Relaxed crystal structures

Ta2BC (R-3m), relaxed in r2SCAN:
{"group": "R-3m", "cell": {"a": 3.196, "c": 15.698}, "sites": [["B", "3a", 0, 0, 0], ["C", "3b", 0, 0, 0.5], ["Ta", "6c", 0, 0, 0.2491]]}

Ta2BC (Cmcm), relaxed in PBEsol:
{"group": "Cmcm", "cell": {"a": 3.19, "b": 17.98, "c": 3.117}, "sites": [["Ta", "4c", 0, 0.072, 0.25], ["Ta", "4c", 0, 0.3086, 0.25], ["B", "4c", 0, 0.4733, 0.25], ["C", "4c", 0, 0.1898, 0.25]]}
